Relaxed structures from a DFT study of antisite disorder in Al5Mo (R-3c); long-range order parameter 0.74, where 1 is ordered and 0 random

They can include metastable forms, forms that only their symmetry keeps from distorting, and reference structures, such as a clean host or a free molecule. Many lattices were held, and may come from another functional. Learned potentials proposed many of the starting structures, and made any amorphous part.

A periodic cell (160 Al and 32 Mo atoms), relaxed in PBEsol with the lattice free:
192
Lattice="-9.729 5.5369 8.8913 -9.6923 -5.5695 -8.8278 -0.0463 -11.4035 9.0522" pbc="T T T"
Al -9.092 -4.13 -6.536
Al -12.043 -4.2 -4.451
Al -9.753 -8.521 -4.399
Al -7.335 -4.268 -4.405
Mo -7.305 -7.077 -4.286
Al -9.707 -5.698 -4.281
Mo -9.54 -2.76 -4.234
Mo -9.754 -11.341 -4.147
Al -12.905 -2.808 -2.253
Al -12.894 -5.588 -2.218
Al -15.325 -4.202 -2.211
Al -10.461 -4.236 -2.171
Al -5.589 -1.454 -2.219
Al -10.533 -9.876 -2.054
Al -8.159 -8.478 -2.108
Al -10.567 -7.07 -2.097
Al -8.032 -5.697 -2.103
Al -5.637 -4.231 -2.128
Al -8.04 -2.888 -2.095
Al -10.419 -1.477 -2.11
Mo -12.172 -1.468 -0.071
Al -14.606 -5.676 0.047
Mo -7.237 -4.307 0.016
Al -7.272 -1.537 -0.022
Al -2.439 -1.366 0.001
Al -16.974 -1.33 -0.003
Al -9.69 -0.095 0.03
Al -12.19 -9.905 0.067
Al -7.299 -9.896 0.054
Mo -9.754 -8.44 0.117
Al -4.877 -5.671 0.069
Al -12.152 -4.216 0.068
Al -4.847 -2.866 0.103
Al -14.524 -2.773 0.143
Mo -9.741 -16.889 0.24
Al -9.856 -14.078 0.221
Al -9.751 -11.301 0.228
Al -12.157 -7.12 0.2
Al -7.273 -7.092 0.178
Al -9.613 -5.656 0.176
Mo -2.351 -4.203 0.166
Al -9.679 -2.968 0.251
Al -6.532 -0.11 2.147
Mo -18.553 -4.101 2.226
Al -6.638 -2.913 2.241
Al -4.072 -1.42 2.233
Mo -11.326 0.081 2.228
Al -8.999 1.346 2.234
Al -11.399 -11.5 2.339
Al -6.554 -11.388 2.337
Al -13.754 -9.919 2.339
Al -6.487 -8.498 2.311
Al -4.158 -7.065 2.343
Al -6.614 -5.591 2.348
Al -4.048 -4.312 2.306
Al -16.202 -2.778 2.324
Al -1.655 -2.809 2.335
Al -18.567 -1.398 2.302
Al -13.567 -1.374 2.347
Al -8.966 -1.444 2.318
Al -16.091 -0.056 2.344
Al -1.644 -0.036 2.256
Al -13.747 1.344 2.267
Mo -11.471 -14.309 2.397
Al -6.525 -14.158 2.403
Al -9.06 -12.841 2.434
Al -8.931 -9.917 2.353
Al -11.317 -8.587 2.354
Al -13.848 -7.095 2.368
Al -8.973 -7.039 2.355
Al -16.236 -5.58 2.422
Al -11.332 -5.57 2.392
Al -1.503 -5.534 2.414
Al -13.782 -4.315 2.413
Al -11.305 -2.707 2.424
Mo -9.025 -4.259 2.568
Mo -7.297 -1.425 4.343
Mo -7.228 -9.882 4.415
Al -4.923 -2.879 4.39
Al -4.868 -0.046 4.428
Al -7.255 1.303 4.394
Al -12.012 -12.817 4.548
Al -14.498 -11.407 4.546
Al -4.846 -11.294 4.451
Mo -12.14 -9.975 4.546
Al -12.16 -7.131 4.508
Al -7.335 -7.105 4.529
Al -2.469 -7.101 4.495
Mo -4.902 -5.714 4.533
Al -14.606 -2.937 4.545
Mo -2.484 -1.47 4.487
Al -9.837 -0.179 4.457
Al -12.171 1.21 4.463
Al -14.567 2.724 4.454
Al -9.663 2.792 4.51
Al -7.313 -12.697 4.643
Mo -16.998 -10 4.638
Al -14.575 -8.572 4.633
Al -9.727 -8.515 4.596
Al -4.894 -8.519 4.609
Al -17.005 -7.172 4.601
Mo -14.612 -5.755 4.627
Mo -9.779 -5.714 4.634
Al -17.094 -4.354 4.563
Al -2.484 -4.278 4.618
Al -14.608 -0.208 4.627
Al -9.644 -11.334 4.653
Al -12.171 -4.266 4.66
Al -7.325 -4.221 4.656
Al -9.703 -2.87 4.673
Mo -12.247 -1.528 4.724
Al -5.813 -1.526 6.603
Al -8.169 -0.207 6.637
Al -5.825 -10.116 6.699
Al -3.282 -8.563 6.739
Al -3.35 -5.741 6.717
Al -5.713 -4.287 6.719
Al -3.345 -2.825 6.709
Al -10.478 1.342 6.75
Al -12.879 2.676 6.748
Al -8.074 2.692 6.681
Al -15.326 -12.833 6.806
Al -12.88 -11.394 6.786
Al -3.33 -11.356 6.81
Al -15.393 -10.045 6.784
Al -10.449 -10.049 6.765
Al -0.895 -9.94 6.842
Al -8.114 -8.746 6.765
Al -12.911 -8.633 6.793
Al -15.407 -7.152 6.82
Al -10.564 -7.124 6.774
Al -5.778 -7.137 6.769
Al -0.9 -7.101 6.797
Al -17.841 -5.803 6.839
Al -13.002 -5.821 6.791
Al -8.186 -5.73 6.849
Al -15.364 -4.348 6.803
Al -10.466 -4.328 6.84
Al -15.395 -1.599 6.817
Al -10.531 -1.584 6.79
Al -12.931 -0.044 6.797
Mo -8.091 -11.606 6.908
Al -17.834 -11.361 6.858
Al -17.828 -8.581 6.862
Al -12.949 -2.89 6.88
Mo -8.09 -2.944 6.982
Mo -2.595 -7.086 8.828
Al -4.986 -8.614 8.871
Al -9.779 -8.528 8.945
Mo -4.939 -2.874 8.91
Al -7.315 1.332 8.89
Al -14.562 -11.374 9.048
Mo -4.982 -11.449 8.979
Al -7.358 -10.033 9.009
Al -14.576 -8.582 8.998
Mo -17.019 -7.235 9.048
Mo -12.185 -7.17 8.989
Mo -7.372 -7.212 8.999
Al -4.928 -5.774 9.026
Al -12.194 -4.401 8.958
Al -7.289 -4.422 8.985
Mo -14.558 -2.955 9.035
Al -7.267 -1.528 9.021
Al -9.744 0.003 8.955
Al -9.744 2.856 8.969
Al -12.113 -10.004 9.074
Al -2.581 -9.94 9.062
Al -9.756 -5.859 9.109
Al -14.606 -5.768 9.071
Al -9.729 -2.943 9.073
Al -12.181 -1.45 9.116
Al -17.17 -9.943 9.161
Al -4.025 -7.31 11.131
Al -4.157 -10.049 11.183
Al -11.35 -8.63 11.24
Al -6.552 -8.607 11.218
Al -13.751 -7.235 11.203
Al -11.351 -5.808 11.234
Al -6.527 -5.81 11.225
Al -13.765 -4.321 11.223
Al -6.527 -2.995 11.228
Al -8.919 -7.289 11.269
Al -8.861 -4.324 11.27
Al -11.334 -2.987 11.277
Al -8.909 -1.347 11.29
Mo -4.893 -8.632 13.364
Al -9.707 -5.735 13.431
Al -12.131 -7.208 13.531
Al -7.244 -7.181 13.492
Mo -12.155 -4.452 13.459
Al -9.743 -2.971 13.513
Al -10.5 -7.191 15.778

A periodic cell (160 Al and 32 Mo atoms), relaxed in PBEsol with the lattice free:
192
Lattice="7.3583 -7.0388 8.9563 12.1838 -1.366 -8.8541 7.3926 9.8496 8.9238" pbc="T T T"
Al 12.96 0.062 -6.662
Al 10.586 -1.422 -6.644
Mo 12.249 1.577 -4.567
Al 14.644 0.038 -4.501
Mo 14.67 -2.766 -4.432
Al 9.902 0.096 -4.409
Al 14.675 2.792 -4.352
Al 12.23 -1.283 -4.319
Al 13.645 1.295 -2.271
Al 13.789 -4.138 -2.161
Al 16.272 -2.757 -2.176
Al 13.831 -1.351 -2.221
Al 6.54 0.005 -2.201
Al 16.206 0.124 -2.232
Al 8.942 1.397 -2.226
Al 11.402 2.737 -2.201
Al 16.294 2.851 -2.22
Al 16.305 -5.594 -2.107
Al 11.33 -2.723 -2.091
Al 8.93 -1.381 -2.13
Mo 11.273 -0.083 -2.057
Al 13.849 4.263 -2.144
Mo 9.661 2.761 -0.122
Mo 17.155 4.279 -0.099
Al 17.192 -1.32 -0.016
Mo 4.934 -0.06 -0.005
Mo 0.037 0.005 -0.013
Al 7.352 1.379 0.043
Al 14.702 2.885 0.016
Al 17.15 7.086 0.004
Al 14.656 -5.566 0.067
Mo 12.227 -4.167 0.112
Mo 17.086 -4.11 0.073
Al 14.663 -2.782 0.122
Al 7.349 -1.42 0.09
Al 12.233 -1.368 0.054
Al 9.752 0.021 0.109
Al 14.719 0.04 0.054
Al 12.141 1.519 0.052
Al 17.152 1.484 0.064
Mo 12.397 4.264 0.117
Al 14.753 5.705 0.085
Al 19.553 5.652 0.15
Al 17.121 -6.99 0.15
Al 9.881 -2.825 0.201
Al 19.487 2.783 0.165
Al 5.7 -1.469 2.243
Al 20.402 -1.133 2.218
Al 3.282 -0.066 2.182
Al 5.752 1.339 2.232
Al 3.317 2.837 2.219
Al 8.258 2.831 2.203
Al 5.821 4.075 2.238
Al 10.59 4.132 2.165
Al 15.462 -7.033 2.291
Al 13.026 -5.549 2.283
Al 17.932 -5.505 2.279
Al 10.483 -4.36 2.327
Al 15.543 -4.218 2.275
Al 20.433 -4.139 2.268
Al 8.179 -2.903 2.293
Al 13.044 -2.788 2.325
Al 17.961 -2.66 2.265
Al 15.595 -1.276 2.31
Al 13.025 -0.03 2.318
Al 18.059 0.227 2.276
Al 10.551 1.467 2.259
Al 15.43 1.453 2.328
Al 13.099 2.825 2.297
Mo 17.56 2.935 2.286
Mo 15.34 4.196 2.26
Al 13.03 5.635 2.31
Al 17.797 5.616 2.296
Al 15.528 7.029 2.287
Al 20.369 7.095 2.31
Al 10.64 -1.392 2.391
Al 8.202 -0.106 2.36
Mo 20.461 1.542 2.354
Al 20.123 4.152 2.402
Al 12.165 -7.083 4.436
Al 4.842 -2.883 4.435
Al 7.373 1.469 4.411
Mo 4.934 2.767 4.426
Al 9.826 5.582 4.405
Mo 12.172 7.034 4.415
Al 14.681 -5.609 4.51
Al 7.451 -4.353 4.481
Al 17.226 -4.097 4.487
Al 9.918 -2.861 4.534
Al 14.75 -2.7 4.47
Al 19.581 -2.731 4.454
Al 7.382 -1.47 4.548
Mo 17.196 -1.339 4.532
Al 4.838 0.02 4.504
Al 19.553 0.23 4.527
Al 12.286 1.417 4.454
Al 17.172 1.488 4.508
Al 21.961 1.601 4.524
Mo 9.803 2.758 4.507
Al 7.414 4.201 4.508
Al 12.198 4.209 4.542
Al 17.127 4.332 4.545
Al 14.641 5.671 4.522
Al 19.541 5.755 4.521
Mo 9.886 -5.644 4.644
Al 12.219 -4.208 4.559
Mo 12.305 -1.423 4.584
Al 22.069 -1.34 4.585
Al 9.919 0.019 4.563
Al 14.739 0.055 4.571
Mo 14.708 2.842 4.569
Al 21.982 4.301 4.642
Mo 17.181 7.208 4.572
Al 14.636 8.374 4.566
Mo 19.552 3.031 4.792
Al 6.539 -5.698 6.72
Al 11.491 -5.724 6.735
Al 9.072 -4.21 6.75
Al 13.92 -4.169 6.691
Al 6.504 -2.816 6.74
Al 16.37 -2.802 6.687
Al 18.872 -1.401 6.714
Al 6.577 -0.012 6.668
Al 11.507 -0.016 6.738
Al 8.962 1.379 6.685
Al 13.863 1.488 6.73
Al 11.384 2.743 6.699
Al 6.519 2.822 6.682
Al 9.023 4.16 6.737
Al 13.882 4.311 6.695
Al 6.602 5.623 6.699
Al 11.545 5.685 6.732
Al 16.271 5.762 6.741
Al 9.052 6.945 6.709
Al 11.583 8.391 6.677
Al 11.492 -2.781 6.787
Al 9.005 -1.475 6.78
Al 13.907 -1.382 6.759
Al 23.69 -1.391 6.778
Al 16.399 -0.009 6.778
Al 21.279 0.088 6.805
Al 18.721 1.525 6.821
Al 23.629 1.48 6.762
Al 16.284 2.865 6.781
Al 21.178 2.868 6.85
Al 18.791 4.363 6.852
Mo 13.952 7.103 6.873
Mo 7.342 1.349 8.755
Al 12.256 -4.296 8.896
Al 7.382 -4.216 8.87
Al 7.385 -1.39 8.948
Al 9.831 -0.031 8.903
Al 19.643 0.032 8.949
Al 14.735 0.05 8.948
Mo 12.283 1.329 8.905
Al 12.052 4.08 8.872
Al 14.647 5.586 8.94
Al 9.826 8.396 8.851
Al 9.836 -5.647 9.018
Mo 9.879 -2.85 8.969
Al 14.756 -2.803 8.956
Al 17.299 -1.48 9.012
Al 12.23 -1.409 9.046
Mo 17.124 1.416 9.029
Mo 22.055 1.493 8.998
Al 9.711 2.719 9.002
Al 14.626 2.79 8.985
Al 17.146 4.214 8.976
Mo 9.736 5.569 8.981
Al 12.21 6.99 8.984
Al 19.561 2.854 9.121
Al 10.63 1.419 11.126
Al 13.053 2.867 11.122
Mo 15.451 4.219 11.051
Al 10.564 -1.367 11.17
Al 15.471 -1.371 11.24
Al 13.055 0.022 11.196
Al 17.99 0.042 11.209
Al 15.501 1.406 11.246
Al 20.481 1.411 11.241
Al 10.595 4.254 11.215
Al 13.116 5.567 11.183
Al 10.47 6.981 11.162
Al 17.788 2.829 11.289
Al 12.36 -1.496 13.319
Al 14.818 2.817 13.346
Mo 12.324 4.24 13.426
Mo 14.711 -0.009 13.456
Al 17.17 1.349 13.53
Al 12.369 1.481 13.452
Al 14.011 1.376 15.677
Al 16.384 2.839 15.674

A periodic cell (160 Al and 32 Mo atoms), relaxed in PBEsol with the lattice free:
192
Lattice="-9.7045 2.7776 -8.8362 2.4868 -9.9036 -8.9632 -12.2568 -7.0208 8.9523" pbc="T T T"
Al -8.868 -7.096 -15.611
Al -4.786 -8.48 -13.455
Al -12.1 -9.892 -13.336
Mo -9.667 -8.483 -13.299
Al -7.327 -7.127 -13.332
Al -9.761 -5.71 -13.285
Al -7.257 -4.3 -13.34
Mo -8.037 -5.728 -11.256
Al -12.865 -11.402 -11.187
Al -3.222 -8.495 -11.206
Al -10.502 -9.818 -11.101
Al -5.622 -9.808 -11.13
Al -13.051 -8.555 -11.09
Al -5.647 -7.016 -11.147
Al -8.094 -8.526 -11.033
Al -10.454 -7.133 -10.957
Al -10.4 -4.405 -11.019
Al -5.727 -4.336 -11.044
Al -8.102 -2.902 -11.045
Al -9.605 -11.296 -9.022
Mo -19.373 -14.106 -8.866
Al -16.981 -12.786 -8.892
Al -17.002 -9.951 -8.884
Mo -7.18 -9.985 -8.873
Al -12.2 -9.945 -8.937
Al -2.394 -9.82 -8.902
Al -4.903 -8.436 -8.881
Al 0.089 -8.447 -8.919
Al -12.273 -7.139 -8.877
Al -7.375 -7.108 -8.932
Al -2.381 -7.019 -8.948
Al -7.413 -4.34 -8.897
Al -4.888 -2.886 -8.925
Al -14.504 -11.417 -8.849
Mo -9.801 -8.568 -8.782
Mo -4.828 -5.697 -8.832
Al -9.755 -2.856 -8.832
Mo -12.16 -1.486 -8.785
Mo -7.31 -1.451 -8.849
Al -9.787 -0.007 -8.799
Mo -14.64 -8.725 -8.685
Mo -9.812 -5.722 -8.715
Al -12.12 -4.305 -8.71
Mo -11.283 -8.698 -6.753
Mo -16.46 -14.121 -6.729
Mo -13.703 -12.831 -6.709
Al -8.995 -12.709 -6.683
Al -6.419 -11.32 -6.686
Al -1.522 -11.19 -6.693
Al -8.89 -9.963 -6.697
Al -6.501 -8.505 -6.652
Al 0.878 -7.064 -6.715
Al -6.492 -5.719 -6.671
Al -1.551 -5.615 -6.659
Al -4.111 -4.253 -6.665
Al -6.486 -2.831 -6.689
Al -4.053 -1.458 -6.721
Al -6.512 0.031 -6.706
Al -11.498 0.069 -6.69
Al -18.698 -12.74 -6.644
Al -11.439 -11.348 -6.627
Al -13.771 -10.125 -6.552
Al -18.578 -9.997 -6.631
Al -4.004 -9.904 -6.642
Al -1.658 -8.393 -6.607
Al -13.681 -7.241 -6.608
Al -8.908 -7.104 -6.616
Al -4.008 -7.037 -6.643
Al -16.152 -5.758 -6.554
Al -13.781 -4.364 -6.57
Al -8.989 -4.285 -6.603
Al -11.333 -2.791 -6.577
Al -13.801 -1.515 -6.581
Al -8.88 -1.417 -6.61
Al -8.906 1.425 -6.648
Al -16.053 -11.459 -6.536
Al -16.223 -8.565 -6.546
Al -11.36 -5.876 -6.533
Al -14.637 -13.989 -4.532
Al -9.798 -14.047 -4.464
Al -7.289 -12.7 -4.513
Al -12.261 -12.612 -4.488
Mo -4.862 -11.263 -4.497
Mo -9.756 -11.234 -4.502
Al -4.846 -8.478 -4.46
Al -9.778 -8.436 -4.511
Al -17.053 -4.254 -4.452
Al -12.148 -4.262 -4.458
Al -7.273 -4.256 -4.486
Al -2.478 -4.21 -4.469
Mo -4.815 -2.8 -4.467
Al -9.819 -0.024 -4.484
Al -4.809 -0.016 -4.48
Al -16.999 -12.725 -4.444
Al -7.285 -9.876 -4.395
Al -2.409 -9.883 -4.378
Al -12.225 -9.807 -4.405
Al -19.486 -8.48 -4.411
Al -14.629 -8.494 -4.372
Mo -7.279 -7.074 -4.441
Mo -2.4 -6.981 -4.413
Al -4.85 -5.652 -4.373
Al -0.049 -5.628 -4.388
Mo -14.605 -2.893 -4.399
Mo -9.726 -2.815 -4.405
Al -7.292 -1.453 -4.395
Al -2.457 -1.349 -4.441
Al -17.007 -9.899 -4.311
Mo -17.098 -7.102 -4.339
Mo -12.206 -7.03 -4.269
Al -14.586 -5.728 -4.315
Al -9.729 -5.669 -4.342
Al -12.197 -1.4 -4.336
Mo -14.657 -11.205 -4.177
Al -10.594 -15.522 -2.285
Al -13.011 -14.08 -2.25
Al -8.069 -14.127 -2.349
Al -10.555 -12.651 -2.254
Al -8.176 -11.338 -2.306
Al -15.54 -12.69 -2.163
Al -5.636 -12.669 -2.25
Al -13.011 -11.328 -2.154
Al -10.548 -9.855 -2.237
Al -13.04 -8.462 -2.165
Al -8.116 -8.475 -2.247
Al -3.211 -8.407 -2.209
Al -15.479 -7.111 -2.156
Al -10.571 -7.125 -2.184
Al -5.698 -7.082 -2.208
Al -17.832 -5.688 -2.167
Al -8.038 -5.681 -2.237
Al -12.944 -5.633 -2.153
Al -3.141 -5.642 -2.181
Al -15.444 -4.242 -2.217
Al -10.531 -4.216 -2.187
Al -5.633 -4.167 -2.242
Al -0.83 -4.194 -2.154
Al -8.12 -2.916 -2.24
Al -17.921 -2.836 -2.188
Al -12.995 -2.845 -2.182
Al -3.213 -2.758 -2.177
Al -10.446 -1.419 -2.203
Al -5.673 -1.406 -2.242
Al -0.805 -1.362 -2.17
Al -3.274 0.104 -2.239
Al -5.611 -9.961 -2.134
Al -15.414 -9.881 -2.087
Al -17.978 -8.518 -2.139
Al -20.377 -7.08 -2.06
Al -9.762 -14.142 -0.053
Mo -17.036 -4.291 -0.121
Mo -2.52 -1.2 -0.098
Mo -12.146 -12.738 0.014
Al -9.758 -11.27 0.019
Al -12.178 -9.882 -0.014
Al -7.206 -9.869 -0.028
Mo -14.623 -8.487 0.035
Mo -9.689 -8.482 0.001
Mo -4.873 -8.373 0.003
Al -14.661 -5.685 -0.043
Al -9.796 -5.693 -0.035
Al -4.782 -5.665 -0.031
Al -7.279 -4.264 0.007
Mo -12.16 -4.2 0.024
Al -7.3 -1.402 -0.041
Al -14.651 -11.284 0.124
Al -17.081 -7.081 0.089
Al -12.206 -7.065 0.101
Al -7.284 -7.126 0.066
Al -19.465 -5.646 0.06
Al -14.651 -2.944 0.079
Al -9.764 -2.827 0.111
Al -4.742 -2.772 0.077
Al -11.416 -11.312 2.234
Al -8.911 -9.876 2.228
Al -13.805 -9.799 2.242
Al -11.326 -8.494 2.22
Al -13.934 -7.048 2.244
Al -8.958 -7.01 2.205
Al -11.403 -5.552 2.23
Al -16.499 -5.529 2.239
Al -13.897 -4.282 2.236
Al -6.468 -5.599 2.263
Al -8.927 -4.258 2.288
Al -6.482 -2.754 2.264
Al -12.275 -6.936 4.414
Mo -9.851 -5.657 4.415
Al -12.261 -9.789 4.534
Al -9.735 -8.422 4.515
Mo -14.713 -5.575 4.454
Al -7.328 -4.19 4.502
Al -10.648 -7.035 6.662
